Relaxed structures: amorphous Ge33Se53Te14

A learned potential made each cell by melting and quenching, and DFT then relaxed it at 0 K.

A cell of the glass, with its volume free (Ge33Se53Te14), relaxed in r2SCAN+rVV10:
100
Lattice="14.5732 0 0 0 14.5732 0 0 0 14.5732" pbc="T T T"
Se 10.898 11.371 0.036
Se 13.092 14.406 0.186
Se 8.176 2.558 0.493
Se 2.792 4.406 0.539
Te 5.74 3.158 0.769
Se 1.116 9.953 0.82
Ge 5.476 12.51 0.83
Te 10.613 0.227 1.015
Ge 12.899 7.645 1.158
Se 11.474 5.76 1.539
Ge 3.353 9.663 1.59
Se 0.389 6.643 1.778
Se 6.777 14.058 2.028
Te 2.652 0.475 2.092
Se 14.125 2.742 2.186
Ge 1.907 2.948 2.198
Ge 5.146 1.185 2.448
Se 11.016 2.274 2.423
Ge 13.453 5.005 2.624
Se 4.141 11.642 2.62
Se 12.445 9.356 2.757
Te 6.365 7.664 2.94
Ge 0.001 10.462 2.873
Te 3.658 7.488 2.988
Se 14.518 12.85 3.22
Ge 11.167 12.863 3.935
Se 2.841 4.143 4.047
Ge 10.431 1.72 4.739
Se 9.906 7.25 4.659
Te 8.779 3.686 4.808
Te 8.988 14.226 4.81
Se 1.105 9.912 4.91
Se 10.421 10.74 4.878
Se 13.093 4.81 4.957
Te 5.474 1.203 5.058
Te 6.526 9.342 5.15
Ge 1.114 12.274 5.227
Se 1.134 1.3 5.633
Ge 3.289 2.413 5.662
Se 3.335 12.837 5.834
Ge 11.74 6.506 5.959
Ge 11.984 13.645 6.263
Se 1.944 6.91 6.385
Ge 8.354 7.946 6.351
Se 12.075 1.494 6.468
Se 12.793 8.445 6.845
Se 7.11 11.988 6.772
Ge 1.251 4.543 6.878
Ge 9.44 11.24 6.944
Ge 8.973 4.491 7.219
Se 14.333 12.931 7.257
Se 7.299 6.139 7.443
Se 3.49 3.632 7.636
Te 3.122 11.008 7.649
Ge 1.009 0.438 7.84
Se 11.221 5.041 7.771
Ge 0.206 7.554 7.783
Se 9.342 9.164 8.106
Se 10.709 12.789 8.211
Te 6.906 13.831 8.518
Se 8.348 2.925 8.861
Se 3.059 0.219 8.954
Se 14.074 1.637 9.295
Te 14.568 5.383 9.336
Te 1.04 9.198 9.683
Ge 2.851 12.533 9.902
Se 4.025 6.39 9.972
Ge 12.446 11.134 10.226
Se 5.582 12.462 10.284
Se 10.174 6.204 10.604
Ge 1.762 6.863 10.592
Ge 9.013 4.124 10.837
Se 7.088 8.576 10.776
Ge 0.095 13.077 10.831
Se 10.457 9.855 11.057
Se 11.977 13.489 11.221
Ge 0.704 1.876 11.386
Se 2.702 3.168 11.355
Se 6.239 1.628 11.575
Ge 4.997 7.82 11.577
Se 10.215 2.426 12.004
Ge 8.41 7 11.977
Se 3.713 9.775 12.086
Se 7.207 4.961 12.185
Ge 6.052 13.907 12.194
Se 14.196 11.152 12.415
Se 1.057 14.46 12.575
Se 13.989 3.307 12.827
Ge 8.236 1.457 12.929
Se 1.447 6.702 12.918
Se 8.26 13.617 13.02
Ge 1.54 4.329 13.072
Ge 10.844 9.363 13.293
Se 12.887 8.157 13.426
Ge 12.517 12.579 13.353
Se 4.204 13.541 13.647
Se 5.24 7.016 13.826
Se 9.086 7.929 14.1
Ge 4.81 9.333 14.195
Te 7.014 10.7 14.411

A cell of the glass, with its volume free (Ge33Se53Te14), relaxed in r2SCAN+rVV10:
100
Lattice="14.5458 0 0 0 14.5458 0 0 0 14.5458" pbc="T T T"
Ge 13.324 2.379 0.144
Ge 3.354 4.423 0.077
Se 7.155 1.422 0.202
Se 14.043 4.634 0.601
Se 8.937 4.78 0.661
Ge 6.573 3.691 0.797
Se 0.633 11.815 0.81
Se 3.046 2.181 0.977
Se 2.991 9.125 1.184
Se 4.277 12.985 1.32
Ge 8.257 6.981 1.548
Te 10.533 8.233 1.58
Se 3.764 5.848 1.892
Se 7.942 12.726 1.943
Ge 2.689 11.37 1.963
Te 13.912 0.774 2.073
Ge 7.725 0.51 2.274
Ge 1.498 2.078 2.791
Ge 13.724 4.908 2.924
Se 5.798 9.713 2.887
Ge 5.591 4.57 3.054
Se 9.613 1.622 3.215
Te 10.686 12.106 3.245
Ge 5.792 12.284 3.277
Se 13.926 7.247 3.357
Se 5.766 1.032 3.503
Se 11.465 4.583 3.599
Se 7.398 6.311 3.577
Ge 11.57 6.963 3.588
Se 13.203 11.949 3.926
Se 0.888 3.891 4.203
Se 2.332 0.423 4.329
Te 2.442 11.307 4.56
Ge 10.173 14.314 4.555
Ge 4.334 9.525 4.74
Se 3.204 7.419 5.05
Ge 6.758 1.021 5.645
Se 10.694 7.771 5.624
Se 3.96 3.699 5.661
Se 12.001 0.455 5.907
Se 8.25 13.72 5.864
Se 7.758 3.179 6.047
Ge 12.786 12.754 6.084
Ge 3.238 1.518 6.254
Se 6.076 10.193 6.26
Se 14.42 8.882 6.742
Se 13.79 5.344 7.008
Se 6.217 6.499 7
Ge 12.584 7.387 7.006
Ge 5.85 4.149 7.089
Se 5.075 0.324 7.189
Ge 3.875 6.951 7.297
Te 11.17 11.25 7.448
Se 0.227 12.572 7.42
Se 1.386 1.625 7.775
Te 12.045 3.746 7.902
Ge 13.584 10.604 8.136
Se 2.806 5.223 8.482
Ge 5.308 10.15 8.491
Se 3.334 8.89 8.606
Se 9.048 1.549 8.876
Se 8.138 12.635 9.106
Se 8.779 5.581 9.193
Se 11.644 7.704 9.177
Se 4.385 12.214 9.268
Se 5.59 3.639 9.423
Se 7.224 9.173 9.545
Ge 11.119 5.444 9.633
Ge 7.935 3.453 9.773
Te 2.461 1.016 9.983
Se 12.178 13.878 10
Se 0.583 6.93 10.113
Ge 8.09 0.019 10.431
Se 13.55 10.541 10.517
Ge 2.999 6.568 10.718
Te 1.358 13.048 10.693
Ge 7.972 11.025 10.827
Se 5.934 0.561 11.225
Ge 0.285 8.761 11.49
Ge 5.079 12.89 11.461
Se 10.159 10.526 11.604
Ge 11.009 12.755 11.736
Ge 13.737 14.247 11.823
Ge 10.89 2.099 12.05
Se 8.354 3.059 12.12
Te 7.693 7.231 12.089
Se 2.333 9.778 12.13
Te 11.673 5.192 12.189
Te 0.054 2.137 12.394
Se 9.313 14.263 12.487
Te 1.721 5.115 12.712
Se 6.516 11.456 12.651
Ge 9.132 5.24 12.869
Te 3.036 13.368 13.01
Se 5.348 4.118 13.341
Se 12.657 12.828 13.434
Se 13.851 8.537 13.667
Ge 1.243 9.775 14.269
Se 10.996 2.048 14.506
Te 6.537 8.058 14.506

A cell of the glass, with its volume free (Ge33Se53Te14), relaxed in r2SCAN+rVV10:
100
Lattice="14.55 0 0 0 14.55 0 0 0 14.55" pbc="T T T"
Se 9.082 3.67 0.041
Se 4.825 0.36 0.304
Se 5.535 4.124 0.35
Se 1.251 13.451 0.549
Ge 1.253 1.115 1.358
Te 12.735 7.152 1.421
Se 2.983 10.397 1.565
Ge 13.643 2.337 1.778
Ge 0.635 9.926 1.944
Te 11.096 9.267 2.046
Se 11.462 1.63 2.421
Te 6.659 9.481 2.744
Se 7.798 2.092 2.792
Se 0.28 7.71 2.771
Se 7.313 5.958 2.92
Se 3.674 7.038 3.086
Se 6.21 13.278 3.205
Se 2.687 1.337 3.263
Ge 4.122 9.34 3.383
Se 14.465 11.537 3.465
Se 10.44 5.089 3.58
Te 14.3 3.968 3.719
Ge 2.315 12.346 3.808
Te 9.998 12.385 3.826
Ge 8.337 4.108 3.984
Ge 11.834 3.282 4.146
Ge 7.532 11.509 4.1
Ge 7.29 0.446 4.426
Ge 5.458 6.137 4.359
Se 4.472 3.99 4.522
Se 13.676 0.22 4.653
Ge 1.295 0.872 5.173
Se 3.091 10.286 5.284
Se 9.198 8.012 5.435
Se 9.251 14.127 5.52
Te 13.089 6.784 6.059
Se 5.696 0.797 6.151
Se 2.044 13.428 6.249
Ge 5.795 3.157 6.279
Se 7.99 3.999 6.323
Ge 14.015 12.934 6.393
Se 5.506 7.27 6.457
Te 11.516 2.579 6.619
Te 7.181 11.311 6.671
Se 1.381 2.663 6.781
Ge 7.415 8.715 6.846
Ge 10.949 7.868 7.046
Ge 12.114 4.922 7.589
Se 0.473 10.122 7.593
Se 11.215 10.111 7.784
Te 4.287 10.115 8.018
Se 13.273 14.486 8.208
Te 3.172 1.743 8.38
Se 4.842 3.726 8.358
Se 1.974 6.568 8.497
Se 10.3 6.161 8.583
Ge 2.114 8.923 8.861
Se 8.463 1.447 9.144
Ge 13.205 9.902 9.076
Se 13.672 4.169 9.231
Te 7.895 8.511 9.473
Ge 0.073 6.217 9.889
Se 2.081 13.348 9.868
Se 5.918 13.301 9.958
Ge 14.248 13.459 10.043
Se 13.101 7.949 10.394
Se 9.851 12.75 10.447
Te 5.421 9.285 10.568
Ge 8.002 14.227 10.657
Ge 2.372 2.864 10.829
Se 13.282 11.448 10.86
Se 7.782 4.593 11.055
Ge 8.885 2.501 11.245
Se 4.397 5.822 11.226
Se 2.11 9.3 11.225
Se 4.7 2.278 11.536
Ge 1.843 0.519 11.593
Se 11.234 2.482 11.568
Ge 5.731 11.741 11.722
Se 14.039 0.215 12.01
Ge 2.564 7.106 12.076
Se 0.649 5.744 12.157
Se 10.789 9.674 12.567
Ge 9.802 11.838 12.622
Se 7.968 0.858 12.719
Te 11.019 6.38 12.89
Se 3.752 11.702 13.038
Ge 8.604 5.502 13.091
Ge 11.214 3.856 13.501
Ge 5.108 6.003 13.507
Ge 3.041 13.946 13.533
Se 7.142 7.25 13.738
Te 7.425 11.854 13.664
Ge 4.275 2.406 13.844
Se 1.933 2.744 14.229
Se 14.357 10.178 14.236
Se 3.333 7.382 14.292
Se 11.233 12.774 14.297
Se 13.379 3.816 14.447
Ge 11.992 10.509 14.497

A cell of the glass, with its volume free (Ge33Se53Te14), relaxed in r2SCAN+rVV10:
100
Lattice="14.5438 0 0 0 14.5438 0 0 0 14.5438" pbc="T T T"
Ge 8.873 9.349 0.136
Se 5.297 5.243 0.299
Se 1.502 5.936 0.298
Se 6.663 11.427 0.544
Se 5.013 0.418 0.609
Ge 4.6 12.665 0.793
Ge 11.037 7.105 0.906
Se 13.161 1.917 1.009
Se 14.112 9.531 1.066
Se 10.764 10.802 1.124
Ge 1.29 11.88 1.113
Te 9.399 1.331 1.673
Ge 3.553 5.969 1.732
Ge 1.156 7.877 1.652
Ge 13.962 4.67 1.751
Se 8.921 7.457 1.816
Ge 0.2 0.313 1.927
Se 3.386 8.347 2.18
Ge 12.677 8.158 2.43
Se 13.963 12.768 2.617
Se 3.228 12.217 2.655
Ge 11.547 2.151 2.76
Se 5.968 2.838 3.293
Se 11.678 4.523 3.318
Se 6.076 6.611 3.261
Ge 0.992 3.557 3.439
Se 14.431 6.813 3.442
Ge 10.119 10.734 3.384
Se 1.689 1.27 3.457
Se 6.467 13.767 3.531
Ge 7.666 1.285 3.641
Se 3.154 4.607 3.638
Ge 7.613 4.627 3.734
Se 7.85 10.217 3.831
Se 10.262 12.828 4.5
Te 11.589 8.963 4.61
Ge 7.933 12.398 4.796
Se 12.232 1.314 4.856
Ge 12.485 3.651 5.438
Ge 5.703 6.812 5.574
Se 0.249 4.075 5.717
Ge 9.646 6.201 5.793
Te 8.763 1.513 5.997
Se 4.495 0.693 6.163
Se 3.38 6.785 6.208
Se 7.175 5.034 6.276
Se 6.186 8.987 6.417
Te 2.604 10.972 6.551
Se 13.26 11.105 6.645
Ge 6.689 0.293 6.981
Se 11.099 4.555 7.102
Se 9.522 10.025 7.056
Se 7.217 12.505 7.073
Ge 3.957 8.855 7.203
Se 14.416 13.065 7.415
Te 14.214 8.093 7.718
Te 9.721 7.693 8.067
Ge 11.357 11.101 8.115
Se 3.653 3.807 8.234
Ge 4.227 1.523 8.372
Se 10.616 13.358 8.363
Se 13.321 1.849 8.491
Se 0.3 5.804 8.736
Ge 12.799 14.105 8.767
Ge 2.698 11.002 9.142
Se 6.413 1.052 9.23
Te 6.347 6.368 9.332
Se 3.727 8.92 9.576
Te 2.448 0.22 9.729
Se 4.126 12.806 9.824
Ge 14.024 9.326 10.005
Ge 4.594 4.684 10.245
Te 9.85 2.159 10.316
Se 11.82 10.226 10.277
Se 11.262 5.828 10.353
Se 0.821 11.216 10.583
Ge 12.457 2.207 10.732
Ge 13.634 5.876 10.744
Te 6.781 11.425 10.832
Se 8.429 9.474 11.036
Te 13.491 14.347 11.383
Ge 6.948 7.652 11.535
Se 2.95 5.689 11.646
Se 5.423 3.025 11.776
Se 14.336 7.855 11.858
Te 14.259 3.665 11.975
Se 9.77 12.984 12.308
Ge 10.412 6.312 12.505
Te 9 0.855 12.553
Se 8.111 5.962 12.793
Se 5.258 8.39 13.037
Ge 5.624 10.735 13.071
Ge 3.91 4.179 13.229
Se 3.529 11.793 13.334
Ge 3.311 0.669 13.365
Se 11.042 8.477 13.396
Te 12.071 13.04 13.415
Se 2.338 2.817 14.273
Se 11.41 5.051 14.264
Se 1.116 14.192 14.354

A cell of the glass, with its volume free (Ge33Se53Te14), relaxed in r2SCAN+rVV10:
100
Lattice="14.5215 0 0 0 14.5215 0 0 0 14.5215" pbc="T T T"
Ge 4.044 0.167 0.049
Se 9.63 1.112 0.006
Se 11.114 7.8 -0.001
Ge 7.706 14.2 0.122
Se 4.339 12.263 0.17
Se 0.002 4.415 0.574
Ge 4.698 9.123 0.69
Ge 3.52 5.909 0.755
Se 5.866 6.824 0.921
Se 5.988 0.994 1.118
Te 2.005 1.1 1.34
Se 8.478 12.298 1.364
Se 11.645 11.044 1.559
Te 1.053 11.985 1.752
Ge 11.586 7.123 2.207
Te 14.201 7.714 2.264
Se 11.159 4.828 2.474
Ge 13.676 10.446 2.618
Se 2.668 5.164 2.9
Ge 6.226 6.752 3.322
Se 5.279 11.942 3.339
Se 3.193 8.841 3.42
Se 11.239 14.256 3.367
Se 7.303 4.652 3.549
Se 10.171 8.49 3.513
Ge 9.109 13.195 3.494
Te 14.035 2.272 3.717
Se 7.729 0.477 4.116
Ge 3.958 6.678 4.147
Te 1.985 12.981 4.115
Ge 9.559 4.981 4.244
Se 6.933 8.769 4.378
Se 4.127 1.03 4.569
Ge 4.871 9.986 4.647
Ge 5.744 13.824 4.724
Ge 0.093 0.044 4.949
Se 13.096 10.807 4.894
Ge 12.572 13.164 5.008
Te 8.922 11.373 5.338
Se 13.074 5.671 5.417
Se 10.103 3.064 5.494
Ge 12.511 3.339 5.572
Te 9.755 7.144 5.639
Te 5.441 2.532 6.212
Se 0.971 8.031 6.325
Se 4.396 6.333 6.467
Se 1.837 4.094 6.815
Se 4.046 10.29 6.849
Ge 0.268 5.859 7.04
Se 5.7 13.069 6.981
Se 1.177 0.281 7.054
Ge 3.115 8.139 7.339
Ge 9.63 12.857 7.339
Se 11.943 13.408 7.278
Se 8.865 0.579 7.625
Ge 6.457 0.636 7.713
Se 11.838 8.771 7.674
Se 12.69 2.624 7.809
Ge 0.523 2.406 7.915
Se 6.994 4.27 8.726
Se 6.918 8.236 8.868
Se 10.282 5.153 9.023
Ge 11.965 6.878 9.098
Se 9.075 11.302 9.126
Se 14.142 5.962 9.321
Te 13.161 10.252 9.317
Se 5.555 0.829 9.894
Ge 6.375 6.242 9.922
Te 3.171 8.206 9.964
Te 0.662 12.973 10.163
Te 1.259 2.608 10.422
Ge 7.034 2.573 10.446
Se 4.051 5.911 10.416
Ge 11.082 11.494 10.42
Se 11.244 13.835 10.495
Se 9.288 1.846 10.592
Se 4.068 11.927 10.842
Ge 7.979 8.983 11.021
Ge 10.017 5.803 11.294
Se 11.415 7.728 11.26
Te 13.302 2.229 11.454
Ge 13.359 14.132 11.498
Se 7.758 6.545 11.95
Ge 2.33 12.929 12.339
Se 3.522 0.753 12.372
Se 7.343 13.401 12.446
Se 10.42 10.862 12.636
Se 6.712 3.225 12.693
Ge 5.537 11.836 12.675
Ge 9.028 2.635 12.808
Te 14.342 5.781 12.963
Se 6.284 9.588 12.996
Se 10.584 4.417 13.14
Se 14.256 9.974 13.325
Ge 1.635 2.828 13.775
Ge 12.385 11.391 13.849
Se 13.249 13.596 13.827
Se 3.803 4.122 13.87
Ge 13.486 7.899 14.196
Se 2.674 7.919 14.358

A cell of the glass, with its volume free (Ge33Se53Te14), relaxed in r2SCAN+rVV10:
100
Lattice="14.6474 0 0 0 14.6474 0 0 0 14.6474" pbc="T T T"
Ge 4.21 0.253 0.052
Se 1.928 1.035 0.062
Se 7.57 13.39 0.148
Se 2.385 4.51 0.445
Te 2.164 8.74 1.009
Se 4.183 12.806 1.016
Se 5.632 1.859 1.186
Se 13.56 6.298 1.241
Se 8.166 4.365 1.253
Ge 1.282 6.35 1.453
Ge 10.198 3.122 1.606
Se 9.995 0.787 1.832
Se 11.383 9.157 2.286
Ge 1.623 0.854 2.401
Se 12.819 12.82 2.449
Ge 3.285 4.268 2.659
Te 5.927 10.804 2.666
Ge 13.337 7.958 2.935
Se 14.084 1.554 3.026
Se 5.233 5.484 3.113
Te 2.195 13.101 3.179
Te 0.75 9.571 3.255
Se 7.207 8.691 3.496
Ge 11.807 11.061 3.621
Se 3.216 2.142 3.666
Se 10.858 3.97 3.693
Se 1.673 5.743 3.764
Ge 3.761 7.289 4.094
Se 9.666 11.893 4.213
Ge 13.504 14.242 4.275
Te 8.404 3.833 4.649
Te 6.496 14.39 4.654
Ge 8.645 9.894 4.924
Ge 5.657 11.942 5.038
Te 13.141 6.571 5.122
Se 0.767 13.479 5.366
Se 13.192 10.58 5.517
Se 11.615 0.279 5.591
Se 3.478 11.558 6.034
Se 9.783 8.236 6.116
Te 5.461 3.108 6.198
Ge 12.13 8.587 6.349
Se 3.327 6.427 6.549
Ge 5.4 8.678 6.605
Se 7.135 10.823 6.6
Te 8.065 14.448 6.909
Se 9.271 3.673 7.079
Se 7.084 6.888 7.261
Ge 5.259 5.391 7.429
Ge 7.463 2.228 7.613
Ge 11.887 13.902 7.724
Se 10.732 11.816 8.048
Se 13.86 2.778 8.072
Se 14.124 13.409 8.3
Ge 3.732 11.188 8.367
Ge 1.45 3.677 8.608
Te 14.609 6.543 8.558
Te 1.273 10.26 8.738
Se 2.44 1.412 8.82
Te 12.405 8.272 8.901
Ge 0.165 0.907 9.093
Ge 2.625 7.781 9.13
Se 4.998 9.309 9.057
Se 10.724 0.698 9.272
Se 4.399 13.179 9.414
Se 4.538 5.056 9.691
Se 8.821 9.193 9.837
Se 6.908 1.899 9.899
Se 8.49 5.367 10.184
Ge 7.032 7.502 10.159
Se 11.503 11.664 10.254
Ge 6.529 4.105 10.649
Se 8.027 13.28 10.81
Ge 10.361 13.639 10.944
Te 12.051 4.274 11.032
Ge 14.121 5.941 11.145
Se 14.179 0.518 11.385
Ge 1.378 10.158 11.409
Te 1.362 4.062 11.496
Se 2.608 8.151 11.817
Ge 4.278 12.666 11.753
Ge 13.824 2.729 12.086
Ge 9.242 8.858 12.118
Se 13.934 9.67 12.314
Se 4.728 0.265 12.373
Se 10.994 7.357 12.52
Se 5.68 10.89 12.544
Se 2.061 12.143 12.466
Ge 9.111 5.712 12.758
Ge 7.728 12.074 12.825
Se 8.59 1.947 12.879
Se 5.655 4.275 12.868
Se 7.383 7.614 12.931
Ge 0.38 7.545 13.025
Se 11.268 14.163 13.086
Se 9.547 10.738 13.498
Ge 9.34 0.206 14.286
Ge 7.037 2.968 14.296
Se 11.463 3.939 14.428
Se 13.493 2.71 14.471
